Relaxed structures: R-3m PtCoO2(0001) on Cmc21 Si2N2O(100)

4 cells of PtCoO2(0001) on 1 of Si2N2O(100), with [10-10] along [001]; the film is strained by −0.6% and −2.5% in the plane and +0.8% along its normal. The learned potential PET-MAD placed the film on the substrate, for up to three pairs of terminations. DFT then relaxed up to 6 Å on each side of the interface, with the rest of the substrate held and the rest of the film rigid, and the same atoms of each slab alone.

The interface (8 Co, 20 N, 26 O, 8 Pt and 20 Si atoms), relaxed in r2SCAN+rVV10:
82
Lattice="4.8488 0 0 0 5.4893 0 0 0 48" pbc="T T F"
O 0.34 1.614 7.293
Si 0.057 1.877 8.762
N 3.216 2.065 9.334
Si 2.4 3.494 9.321
N 0.759 3.452 9.359
N 3.203 4.841 9.852
N 0.746 0.736 9.95
Si 2.412 0.851 10.253
Si 0.031 4.72 10.261
O 2.706 1.145 11.826
O 0.224 4.321 11.826
Si 2.423 0.83 13.395
Si 4.848 4.659 13.395
N 0.749 0.682 13.757
N 3.174 4.807 13.757
N 3.174 2.062 14.334
N 0.749 3.427 14.334
Si 4.848 1.915 14.696
Si 2.423 3.575 14.696
O 0.255 1.574 16.264
O 2.679 3.915 16.264
Si 4.848 1.915 17.832
Si 2.423 3.575 17.832
N 3.174 2.062 18.194
N 0.749 3.427 18.194
N 0.749 0.682 18.771
N 3.174 4.807 18.771
Si 2.423 0.83 19.133
Si 4.848 4.659 19.133
O 2.679 1.171 20.701
O 0.255 4.319 20.701
Si 2.423 0.83 22.269
Si 4.848 4.659 22.269
N 0.749 0.682 22.631
N 3.174 4.807 22.631
N 3.174 2.062 23.208
N 0.749 3.427 23.208
Si 4.848 1.915 23.571
Si 2.423 3.575 23.571
O 0.352 1.558 25.116
O 2.607 3.947 25.142
Si 4.848 1.808 26.682
Si 2.402 3.468 26.686
N 3.143 1.916 26.827
N 0.749 3.291 27.177
N 0.723 0.538 27.625
N 3.179 4.653 27.67
Si 2.423 0.703 27.808
Si 0.004 4.512 28.213
O 2.85 1.295 29.261
Pt 0.215 4.262 30.554
Pt 2.689 0.195 30.923
Pt 0.269 1.499 30.875
Pt 2.684 2.785 30.859
O 2.658 0.02 32.904
O 0.253 1.449 32.895
O 2.665 2.87 32.865
O 0.236 4.193 32.861
Co 1.054 0.058 33.862
Co 3.481 1.445 33.851
Co 1.056 2.835 33.852
Co 3.495 4.188 33.87
O 4.298 0.082 34.847
O 1.881 1.449 34.84
O 4.308 2.807 34.843
O 1.873 4.188 34.853
Pt 4.297 0.073 36.855
Pt 1.873 1.446 36.855
Pt 4.297 2.818 36.855
Pt 1.873 4.191 36.855
O 4.29 0.074 38.824
O 1.866 1.447 38.824
O 4.29 2.819 38.824
O 1.866 4.191 38.824
Co 2.685 0.075 39.843
Co 0.261 1.447 39.843
Co 2.685 2.819 39.843
Co 0.261 4.192 39.843
O 1.075 0.075 40.732
O 3.499 1.448 40.732
O 1.075 2.82 40.732
O 3.499 4.192 40.732

The strained slab of R-3m PtCoO2(0001) alone (8 Co, 16 O and 8 Pt atoms), relaxed in r2SCAN+rVV10:
32
Lattice="4.8488 0 0 0 5.4893 0 0 0 23.04" pbc="T T F"
Pt 2.684 0.083 6.576
Pt 0.26 1.456 6.576
Pt 2.684 2.828 6.576
Pt 0.26 4.2 6.576
O 2.682 0.079 8.636
O 0.258 1.451 8.636
O 2.682 2.824 8.636
O 0.258 4.196 8.636
Co 1.075 0.079 9.617
Co 3.5 1.451 9.617
Co 1.075 2.824 9.617
Co 3.5 4.196 9.617
O 4.317 0.079 10.61
O 1.893 1.451 10.61
O 4.317 2.824 10.61
O 1.893 4.196 10.61
Pt 4.313 0.079 12.618
Pt 1.889 1.452 12.618
Pt 4.313 2.824 12.618
Pt 1.889 4.196 12.618
O 4.306 0.08 14.587
O 1.882 1.453 14.587
O 4.306 2.825 14.587
O 1.882 4.197 14.587
Co 2.701 0.081 15.606
Co 0.277 1.453 15.606
Co 2.701 2.825 15.606
Co 0.277 4.197 15.606
O 1.091 0.081 16.495
O 3.515 1.454 16.495
O 1.091 2.826 16.495
O 3.515 4.198 16.495
